Relaxed surfaces of Sc3Sb2S (P-3m1)

Miller indices refer to the conventional cell with roughly a = 4.0 Å, c = 9.9 Å. A slab's termination, or an adsorbate's site, needn't be the most stable one. Unless it was free, the lattice is the bulk crystal's, which may come from another functional.

A (10-12) slab (5 S, 10 Sb and 15 Sc atoms), relaxed in r2SCAN+rVV10:
30
Lattice="3.9646 0 0 0 12.0347 0 0 0 26.4446" pbc="T T F"
Sb 1.982 6.019 7.248
Sb 1.982 10.28 7.411
Sc 0 8.16 7.604
S 1.982 2.059 7.707
Sc 0 3.918 7.67
Sc 0 0.242 7.964
Sc 1.982 6.17 10.281
Sc 1.982 1.934 10.391
Sb 0 4.07 10.404
Sb 0 8.264 10.412
S 0 0.124 10.496
Sc 1.982 10.368 10.497
Sc 0 12.018 13.134
Sc 0 4.198 13.222
Sb 1.982 6.3 13.179
S 1.982 10.216 13.222
Sb 1.982 2.097 13.265
Sc 0 8.413 13.311
S 0 8.272 15.949
Sc 1.982 10.064 15.947
Sb 0 0.133 16.032
Sb 0 4.327 16.041
Sc 1.982 6.463 16.054
Sc 1.982 2.227 16.163
Sc 0 8.155 18.481
S 1.982 6.337 18.738
Sc 0 0.237 18.841
Sc 0 4.479 18.775
Sb 1.982 10.152 19.033
Sb 1.982 2.378 19.197

A (10-13) slab (10 S, 20 Sb and 30 Sc atoms), relaxed in r2SCAN+rVV10:
60
Lattice="7.9291 0 0 1.9823 14.275 0 0 0 26.7857" pbc="T T F"
S 7.931 3.725 7.527
Sb 3.966 7.361 7.845
Sb 7.927 7.662 7.85
Sc 1.731 5.509 7.898
Sc 6.198 5.505 7.897
Sc 2.053 9.506 8.661
Sc 5.877 9.513 8.663
Sb 3.96 11.605 8.846
Sb 7.935 11.54 8.87
Sc 5.969 13.34 9.874
Sc 1.96 13.371 9.87
S 1.994 0.881 9.968
S 5.933 0.887 9.965
Sc 7.934 2.768 9.987
Sc 3.96 2.542 10.416
Sb 2.038 4.764 10.543
Sb 5.892 4.761 10.542
Sc 7.928 6.896 10.839
Sc 3.965 6.895 10.909
Sb 1.979 8.924 11.388
Sb 5.95 8.925 11.387
Sc 3.964 10.963 11.897
Sc 7.93 10.983 11.897
S 1.984 12.721 12.319
S 5.944 12.714 12.328
Sc 1.971 0.242 12.567
Sc 5.957 0.24 12.571
Sb 7.928 2.32 12.958
Sb 3.964 2.287 13.15
Sc 1.982 4.365 13.393
Sc 5.947 4.365 13.393
Sb 7.929 6.443 13.636
Sb 3.965 6.411 13.828
Sc 1.993 8.489 14.219
Sc 5.937 8.491 14.215
S 3.963 10.285 14.466
S 7.932 10.291 14.458
Sc 1.983 12.042 14.889
Sc 5.946 12.023 14.889
Sb 3.967 14.082 15.398
Sb 7.926 14.081 15.399
Sc 3.965 1.834 15.947
Sc 7.928 1.835 15.877
Sb 1.927 3.967 16.243
Sb 6.002 3.97 16.243
Sc 7.934 6.189 16.369
Sc 3.96 5.963 16.799
S 1.97 7.849 16.818
S 5.96 7.844 16.821
Sc 3.987 9.634 16.915
Sc 7.907 9.666 16.911
Sb 1.987 11.4 17.94
Sb 5.941 11.466 17.916
Sc 3.894 13.5 18.124
Sc 7.999 13.493 18.123
Sb 3.967 1.068 18.936
Sb 7.928 1.369 18.941
Sc 2.233 3.222 18.888
Sc 5.696 3.226 18.889
S 3.963 5.006 19.259
